Relaxed structures from a DFT study of interstitial H near the interface of h-BN on monolayer MoS2

They can include metastable forms and reference structures, such as a clean host or a free molecule. Learned potentials proposed many of the starting structures, and made any amorphous part.

A periodic cell (B252HMo52N252S104, charge -1), relaxed in HSE06+D3(BJ):
661
Lattice="11.4385 19.8119 0 -11.4384 19.8119 0 0 0 16.3476" pbc="T T T"
S 4.117 10.578 1.547
S 2.36 16.672 1.55
S -1.6 20.482 1.547
S 9.837 20.481 1.546
S 4.119 30.388 1.547
S 0.602 2.958 1.55
S 2.797 5.241 1.552
S -0.283 6.006 1.559
S -3.359 6.765 1.559
S 1.913 8.288 1.553
S -1.162 9.051 1.56
S -4.235 9.811 1.554
S 1.034 11.341 1.552
S -2.038 12.101 1.554
S -5.115 12.865 1.552
S 6.319 12.867 1.55
S 3.237 13.631 1.552
S 0.159 14.389 1.552
S -2.919 15.147 1.554
S 8.515 15.147 1.552
S -6 15.912 1.56
S 5.435 15.912 1.556
S -9.077 16.672 1.559
S -0.719 17.429 1.551
S -3.803 18.193 1.553
S 7.632 18.192 1.552
S -6.88 18.956 1.559
S 4.555 18.955 1.556
S -9.954 19.717 1.552
S 1.484 19.716 1.552
S -4.684 21.246 1.55
S 6.752 21.244 1.551
S -7.758 22.006 1.552
S 3.679 22.004 1.552
S 0.602 22.769 1.551
S -2.481 23.536 1.553
S 8.956 23.535 1.553
S -5.561 24.294 1.552
S 5.876 24.292 1.553
S 2.797 25.051 1.553
S -0.283 25.817 1.559
S -3.359 26.579 1.559
S -6.441 27.337 1.55
S 4.998 27.335 1.551
S 1.913 28.099 1.553
S -1.163 28.863 1.558
S -4.237 29.625 1.553
S 1.034 31.153 1.55
S -2.041 31.913 1.552
S 3.239 33.442 1.553
S 0.158 34.2 1.552
S -0.721 37.241 1.55
Mo -1.161 2.447 3.08
Mo 1.039 4.733 3.087
Mo -2.042 5.495 3.092
Mo 3.237 7.02 3.084
Mo 0.159 7.782 3.092
Mo -2.921 8.544 3.092
Mo 2.357 10.069 3.081
Mo -0.721 10.831 3.088
Mo -3.799 11.592 3.085
Mo -6.879 12.354 3.081
Mo 4.557 12.356 3.081
Mo 1.478 13.118 3.084
Mo -1.599 13.879 3.087
Mo -4.678 14.64 3.088
Mo 6.757 14.641 3.087
Mo -7.759 15.402 3.092
Mo 3.676 15.404 3.089
Mo 0.601 16.165 3.087
Mo -2.479 16.925 3.085
Mo 8.957 16.926 3.084
Mo -5.559 17.689 3.092
Mo 5.877 17.688 3.09
Mo 2.797 18.447 3.089
Mo -8.639 18.451 3.091
Mo -0.281 19.211 3.081
Mo -3.36 19.975 3.081
Mo 8.077 19.974 3.08
Mo -6.44 20.738 3.087
Mo 4.997 20.735 3.087
Mo -9.519 21.498 3.083
Mo 1.919 21.496 3.085
Mo -1.161 22.26 3.081
Mo -4.241 23.023 3.084
Mo 7.196 23.021 3.084
Mo -7.32 23.784 3.084
Mo 4.117 23.782 3.085
Mo 1.039 24.545 3.088
Mo -2.042 25.308 3.092
Mo -5.122 26.07 3.087
Mo 6.316 26.068 3.088
Mo 3.238 26.831 3.084
Mo 0.158 27.594 3.091
Mo -2.922 28.357 3.091
Mo -6.002 29.119 3.081
Mo 5.438 29.117 3.081
Mo 2.358 29.881 3.08
Mo -0.722 30.644 3.087
Mo -3.801 31.406 3.084
Mo 1.478 32.929 3.084
Mo -1.602 33.691 3.085
Mo 0.598 35.976 3.087
Mo -0.281 39.023 3.08
S 0.598 2.952 4.615
S 2.8 5.242 4.617
S -0.279 6 4.623
S -3.365 6.764 4.624
S 1.923 8.293 4.618
S -1.16 9.056 4.624
S -4.245 9.817 4.619
S 4.117 10.578 4.613
S 1.042 11.34 4.617
S -2.04 12.103 4.619
S -5.12 12.859 4.617
S 6.316 12.861 4.617
S 3.237 13.621 4.618
S 0.159 14.386 4.619
S -2.917 15.148 4.62
S 8.518 15.148 4.618
S -5.996 15.908 4.624
S 5.438 15.908 4.623
S -9.083 16.672 4.623
S 2.355 16.671 4.624
S -0.721 17.436 4.617
S -3.794 18.199 4.619
S 7.641 18.198 4.618
S -6.878 18.963 4.623
S 4.558 18.959 4.623
S -9.964 19.723 4.617
S 1.475 19.721 4.618
S -1.6 20.482 4.613
S 9.837 20.481 4.612
S -4.677 21.245 4.616
S 6.76 21.243 4.616
S -7.761 22.008 4.617
S 3.677 22.006 4.619
S 0.598 22.764 4.617
S -2.482 23.524 4.618
S 8.957 23.523 4.618
S -5.563 24.291 4.617
S 5.876 24.289 4.618
S 2.8 25.052 4.618
S -0.279 25.813 4.623
S -3.366 26.578 4.623
S -6.444 27.343 4.616
S 4.995 27.341 4.616
S 1.923 28.105 4.618
S -1.161 28.869 4.623
S -4.247 29.631 4.618
S 4.118 30.388 4.612
S 1.041 31.151 4.616
S -2.042 31.915 4.617
S 3.238 33.43 4.618
S 0.157 34.197 4.618
S -0.724 37.248 4.616
B -0.254 1.133 7.875
B 1.379 3.02 7.891
B -1.071 3.492 7.912
N 0.29 3.964 7.916
N -2.16 4.436 7.944
B 0.562 5.38 7.942
N 1.923 5.851 7.917
B 2.196 7.266 7.914
N 3.558 7.737 7.884
N 1.106 8.208 7.941
N -3.794 9.151 7.944
B 3.83 9.153 7.875
B 1.379 9.624 7.911
N 5.193 9.623 7.872
B -1.072 10.094 7.942
N 2.74 10.095 7.873
B -3.522 10.566 7.916
N 0.289 10.566 7.915
B -5.973 11.039 7.876
N -2.161 11.037 7.917
B 5.464 11.04 7.876
N -4.611 11.51 7.886
B 3.013 11.512 7.879
B 0.563 11.982 7.895
N 4.375 11.983 7.876
B -1.888 12.454 7.89
N 1.925 12.454 7.891
B -4.339 12.927 7.892
N -0.526 12.925 7.885
B 7.097 12.928 7.891
B -6.79 13.399 7.913
N -2.978 13.398 7.882
B 4.647 13.4 7.92
N -5.429 13.871 7.917
B 2.198 13.871 7.93
N 6.009 13.871 7.918
N -7.879 14.342 7.945
B -0.252 14.342 7.898
B -2.704 14.814 7.89
N 1.109 14.813 7.931
B -5.156 15.286 7.943
N -1.343 15.285 7.886
B 6.28 15.287 7.948
N -3.795 15.757 7.917
N 7.643 15.757 7.917
B -1.069 16.7 7.9
B -3.522 17.172 7.916
N 0.292 17.171 7.928
B 7.914 17.172 7.916
N -2.161 17.643 7.887
N 9.278 17.643 7.883
N -4.613 18.115 7.941
N 6.826 18.115 7.943
B 0.565 18.585 7.924
N -9.513 19.057 7.942
B -1.887 19.058 7.879
B 9.55 19.058 7.874
B -4.34 19.529 7.91
N -0.526 19.529 7.878
B 7.097 19.528 7.912
N 10.913 19.529 7.872
B -6.791 20 7.94
N -2.979 20.002 7.873
B 4.647 19.998 7.947
N 8.46 20.001 7.871
B -9.241 20.472 7.914
N -5.43 20.473 7.913
B 2.197 20.47 7.922
N 6.009 20.472 7.914
N -7.88 20.944 7.916
B -0.254 20.944 7.88
N 3.558 20.943 7.918
N -10.33 21.416 7.885
B -2.705 21.417 7.876
N 1.108 21.416 7.887
B 8.733 21.416 7.875
B -5.156 21.888 7.89
N -1.344 21.89 7.875
B 6.281 21.886 7.89
N 10.095 21.889 7.873
B -7.608 22.359 7.887
N -3.795 22.361 7.886
B 3.83 22.357 7.888
N 7.644 22.36 7.884
N -6.246 22.832 7.881
B 1.379 22.831 7.892
N 5.193 22.831 7.88
N -8.697 23.304 7.88
B -1.071 23.304 7.913
N 2.741 23.303 7.88
B -3.521 23.776 7.917
N 0.29 23.777 7.916
B 7.917 23.775 7.916
B -5.973 24.247 7.889
N -2.16 24.248 7.944
B 5.466 24.246 7.888
B -8.425 24.719 7.887
N -4.611 24.719 7.919
B 3.013 24.718 7.887
N 6.828 24.719 7.919
N -7.063 25.191 7.881
B 0.562 25.191 7.942
N 4.376 25.19 7.881
N 1.923 25.663 7.916
B -4.338 26.134 7.944
B 7.1 26.133 7.944
B -6.79 26.606 7.891
B 4.648 26.605 7.891
N -5.428 27.077 7.916
B 2.196 27.077 7.914
N 6.011 27.076 7.917
N 3.558 27.549 7.885
N 1.106 28.021 7.941
B -5.156 28.492 7.911
B 6.283 28.491 7.912
N -3.795 28.963 7.942
B 3.831 28.964 7.875
B 1.378 29.435 7.91
N 5.193 29.435 7.874
B -1.073 29.907 7.94
N 2.741 29.907 7.873
B -3.523 30.379 7.914
N 0.289 30.379 7.913
N -2.161 30.85 7.915
N -4.612 31.322 7.884
B 3.014 31.323 7.876
B 0.562 31.794 7.89
N 4.376 31.795 7.875
B -1.889 32.266 7.886
N 1.925 32.267 7.886
N -0.527 32.738 7.88
N -2.978 33.21 7.879
B 2.198 33.682 7.917
B -0.254 34.154 7.888
B -2.707 34.626 7.887
N 1.109 34.625 7.919
N -1.343 35.097 7.88
B 1.381 36.04 7.943
B -1.071 36.512 7.891
N 0.292 36.983 7.915
B 0.564 38.398 7.911
B -1.888 5.85 7.98
N -0.527 6.322 7.987
N -2.977 6.793 7.988
B -0.255 7.737 7.978
B -2.705 8.208 7.98
N -1.344 8.68 7.986
N 3.559 14.342 7.955
B -7.606 15.757 7.98
B 3.83 15.758 7.998
N -6.246 16.229 7.987
B 1.383 16.228 7.963
N 5.193 16.229 7.994
N -8.696 16.699 7.988
N 2.742 16.699 7.996
B -5.973 17.643 7.978
B 5.463 17.643 7.987
B -8.424 18.114 7.978
B 3.014 18.112 7.997
N -7.063 18.586 7.985
N 4.375 18.586 7.993
N 1.925 19.057 7.953
B -1.888 25.663 7.98
N -0.527 26.135 7.987
N -2.977 26.606 7.988
B -0.255 27.549 7.978
B -2.706 28.02 7.978
N -1.344 28.492 7.985
N -0.254 1.133 11.214
N 1.38 3.019 11.231
N -1.071 3.492 11.229
B 0.291 3.963 11.235
B -2.16 4.436 11.239
N 0.564 5.378 11.246
B 1.926 5.851 11.24
N 2.198 7.265 11.236
B 3.56 7.738 11.226
B 1.109 8.211 11.24
B -3.794 9.153 11.24
N 3.832 9.151 11.213
N 1.381 9.624 11.231
B 5.194 9.623 11.215
N -1.071 10.096 11.247
B 2.743 10.098 11.217
N -3.523 10.567 11.237
B 0.292 10.571 11.236
N -5.974 11.038 11.215
B -2.16 11.04 11.24
N 5.468 11.035 11.207
B -4.612 11.511 11.227
N 3.016 11.51 11.214
N 0.563 11.982 11.232
B 4.378 11.983 11.208
N -1.891 12.453 11.234
B 1.927 12.462 11.234
N -4.341 12.925 11.231
B -0.526 12.928 11.23
N 7.104 12.921 11.221
N -6.792 13.396 11.23
B -2.978 13.397 11.233
N 4.653 13.392 11.209
B -5.429 13.868 11.235
B 6.011 13.868 11.218
B -7.88 14.34 11.24
N -0.26 14.338 11.223
B 3.565 14.349 11.249
N -2.71 14.811 11.232
N -5.159 15.283 11.245
B -1.344 15.284 11.225
N 6.289 15.28 11.223
B -3.795 15.755 11.236
B 7.643 15.754 11.228
N -1.077 16.697 11.216
N -3.525 17.17 11.23
N 7.917 17.17 11.232
B -2.159 17.64 11.219
B 9.275 17.642 11.225
B -4.611 18.113 11.237
B 6.82 18.112 11.242
B -9.515 19.057 11.239
N -1.889 19.057 11.214
N 9.55 19.058 11.214
N -4.34 19.529 11.228
B -0.52 19.524 11.225
N 7.1 19.531 11.226
B 10.91 19.529 11.217
N -6.791 20.001 11.245
B -2.974 19.998 11.217
N 4.651 20.008 11.225
B 8.458 20 11.216
N -9.242 20.473 11.235
B -5.427 20.471 11.234
N 2.198 20.48 11.216
B 6.009 20.474 11.224
B -7.88 20.944 11.239
N -0.253 20.945 11.214
B 3.56 20.946 11.225
B -10.331 21.416 11.226
N -2.705 21.416 11.215
B 1.11 21.415 11.217
N 8.734 21.417 11.212
N -5.156 21.887 11.231
B -1.34 21.885 11.217
N 6.284 21.892 11.224
B 10.094 21.888 11.216
N -7.607 22.359 11.238
B -3.792 22.357 11.226
N 3.833 22.365 11.229
B 7.644 22.361 11.223
B -6.244 22.83 11.236
N 1.381 22.834 11.225
B 5.194 22.833 11.231
B -8.696 23.303 11.236
N -1.07 23.303 11.229
B 2.743 23.304 11.231
N -3.521 23.774 11.236
B 0.292 23.774 11.233
N 7.917 23.777 11.235
N -5.973 24.246 11.238
B -2.159 24.244 11.239
N 5.467 24.25 11.237
N -8.424 24.718 11.238
B -4.61 24.717 11.24
N 3.015 24.721 11.237
B 6.828 24.72 11.24
B -7.062 25.19 11.236
N 0.564 25.191 11.246
B 4.377 25.191 11.236
B 1.926 25.662 11.24
N -4.338 26.132 11.246
N 7.1 26.135 11.247
N -6.789 26.604 11.231
N 4.649 26.607 11.232
B -5.427 27.076 11.235
N 2.198 27.078 11.236
B 6.01 27.078 11.236
B 3.559 27.549 11.226
B 1.109 28.02 11.239
N -5.154 28.49 11.229
N 6.282 28.493 11.231
B -3.793 28.962 11.238
N 3.831 28.964 11.215
N 1.381 29.435 11.229
B 5.193 29.436 11.218
N -1.069 29.906 11.246
B 2.742 29.907 11.217
N -3.519 30.376 11.233
B 0.292 30.378 11.235
B -2.159 30.849 11.239
B -4.61 31.321 11.22
N 3.014 31.322 11.215
N 0.564 31.793 11.231
B 4.376 31.794 11.218
N -1.885 32.263 11.236
B 1.925 32.265 11.226
B -0.526 32.736 11.235
B -2.977 33.208 11.23
N 2.197 33.68 11.236
N -0.253 34.151 11.238
N -2.702 34.622 11.231
B 1.107 34.624 11.24
B -1.344 35.095 11.233
N 1.379 36.039 11.246
N -1.071 36.51 11.23
B 0.289 36.982 11.235
N 0.562 38.398 11.229
N -1.887 5.851 11.255
B -0.525 6.323 11.252
B -2.977 6.795 11.252
N -0.253 7.737 11.255
N -2.705 8.21 11.255
B -1.342 8.682 11.252
N 2.197 13.868 11.256
B 1.106 14.822 11.257
N 3.846 15.743 11.289
N -7.609 15.755 11.255
B -6.247 16.227 11.251
N 1.363 16.221 11.295
B 5.186 16.22 11.259
B -8.698 16.699 11.252
B 0.296 17.161 11.252
N -5.975 17.642 11.253
N 5.466 17.643 11.268
N -8.426 18.114 11.254
N 3.018 18.133 11.292
B -7.063 18.585 11.251
N 0.563 18.586 11.25
B 4.366 18.587 11.261
B 1.935 19.054 11.251
N -1.887 25.661 11.254
B -0.525 26.132 11.252
B -2.976 26.604 11.252
N -0.253 27.548 11.254
N -2.703 28.019 11.254
B -1.342 28.491 11.251
B 2.743 16.699 11.598
H 2.754 16.699 12.962
B 2.745 16.703 14.32
B 5.194 9.629 14.542
B 2.744 10.098 14.547
N 4.106 10.568 14.523
B 10.916 19.535 14.54
B -2.975 20.007 14.546
B 8.466 20.005 14.547
N -1.617 20.482 14.527
N 9.828 20.478 14.515
B -1.343 21.893 14.547
B 10.098 21.892 14.54
B 5.195 29.44 14.54
B 2.745 29.912 14.539
N 4.106 30.383 14.514
B 4.379 31.798 14.541
N 0.021 2.552 14.56
B 0.292 3.966 14.604
B -2.159 4.437 14.604
N 1.654 4.438 14.631
N -0.797 4.909 14.617
B 1.927 5.854 14.629
B -0.524 6.324 14.638
N 3.289 6.326 14.618
B -2.976 6.796 14.638
N 0.838 6.796 14.628
N -1.614 7.267 14.648
N -4.066 7.741 14.617
B 3.561 7.741 14.577
B 1.111 8.212 14.604
B -1.341 8.683 14.64
N 2.472 8.682 14.561
B -3.793 9.156 14.606
N 0.021 9.153 14.62
N -2.432 9.626 14.633
N -4.882 10.1 14.563
B 0.294 10.569 14.614
B -2.158 11.042 14.638
N 1.655 11.037 14.576
B -4.609 11.515 14.583
N -0.797 11.51 14.646
N -3.249 11.985 14.628
B 4.376 11.986 14.559
N -5.699 12.458 14.564
B 1.927 12.455 14.608
N 5.739 12.457 14.571
N 3.289 12.92 14.598
B -2.972 13.402 14.646
B -5.424 13.873 14.607
B 6.006 13.878 14.611
B -7.876 14.344 14.605
N -4.065 14.345 14.637
B 3.551 14.345 14.618
N 7.375 14.345 14.641
N -6.515 14.816 14.619
B 1.12 14.815 14.646
N 4.923 14.815 14.62
B -1.333 15.292 14.647
N 2.468 15.268 14.625
B -3.788 15.761 14.635
N 0.02 15.761 14.638
B 7.647 15.762 14.647
B -6.241 16.232 14.639
N -2.43 16.234 14.631
B 5.192 16.241 14.647
N 9.013 16.234 14.63
B -8.693 16.704 14.638
N -4.881 16.705 14.632
N -7.331 17.176 14.647
B 0.299 17.184 14.618
N 4.124 17.182 14.635
N -9.782 17.649 14.616
B 9.283 17.649 14.586
B -2.157 17.65 14.596
N 1.639 17.661 14.611
B -4.607 18.12 14.606
N -0.803 18.125 14.596
B 6.832 18.12 14.63
B -7.059 18.591 14.637
N -3.249 18.593 14.568
B 4.381 18.581 14.647
N 8.197 18.592 14.574
B -9.511 19.064 14.604
N -5.698 19.063 14.615
B 1.92 19.056 14.617
N -8.149 19.535 14.628
B -0.526 19.536 14.566
N 3.289 19.535 14.632
N -10.6 20.007 14.56
N 0.831 20.013 14.596
B -5.425 20.478 14.602
B 6.015 20.475 14.621
B -7.877 20.95 14.629
B 3.559 20.942 14.636
N 7.378 20.95 14.57
N -4.066 20.951 14.56
B -10.329 21.421 14.578
N -6.515 21.421 14.63
B 1.107 21.421 14.597
N 4.925 21.421 14.641
N -8.967 21.893 14.62
N 2.47 21.894 14.631
B -3.793 22.365 14.578
N 0.017 22.368 14.572
B 7.647 22.362 14.581
B -6.243 22.836 14.636
N -2.433 22.838 14.562
B 5.195 22.832 14.641
N 9.009 22.835 14.561
B -8.695 23.307 14.637
N -4.882 23.308 14.618
B 2.743 23.305 14.642
N 6.558 23.306 14.622
B 0.291 23.779 14.609
B -2.16 24.251 14.605
N 1.653 24.252 14.636
B -4.61 24.724 14.629
N -0.798 24.724 14.618
B 6.829 24.721 14.63
B -7.06 25.195 14.636
N -3.249 25.196 14.629
B 4.378 25.193 14.638
N 8.191 25.193 14.629
N -5.699 25.667 14.63
B 1.927 25.666 14.631
N 5.74 25.666 14.631
B -0.525 26.139 14.638
N 3.289 26.139 14.62
B -2.977 26.611 14.637
N 0.838 26.611 14.629
B -5.427 27.083 14.602
N -1.614 27.083 14.647
B 6.011 27.081 14.604
N -4.066 27.555 14.616
B 3.562 27.553 14.577
N -6.516 28.025 14.559
B 1.111 28.025 14.603
N 4.923 28.025 14.56
B -1.341 28.498 14.637
N 2.473 28.497 14.559
B -3.794 28.971 14.604
N 0.022 28.969 14.615
N -2.431 29.441 14.629
N -4.883 29.912 14.562
B 0.294 30.384 14.603
B -2.159 30.857 14.63
N 1.656 30.855 14.56
B -4.612 31.329 14.582
N -0.795 31.327 14.631
N -3.248 31.799 14.622
B 1.928 32.27 14.578
B -0.524 32.743 14.638
N 3.29 32.741 14.561
B -2.978 33.216 14.642
N 0.84 33.213 14.62
B 1.112 34.629 14.63
B -1.34 35.102 14.641
N 2.473 35.1 14.629
N 0.024 35.573 14.633
B 0.294 36.989 14.604
N -0.793 37.933 14.562
B -0.522 12.928 14.66
N 0.836 13.393 14.659
N -1.613 13.872 14.668
N 6.566 16.705 14.662
N 5.748 19.066 14.65
N -7.333 23.78 14.653
N 4.106 23.779 14.656
N -1.612 33.686 14.657
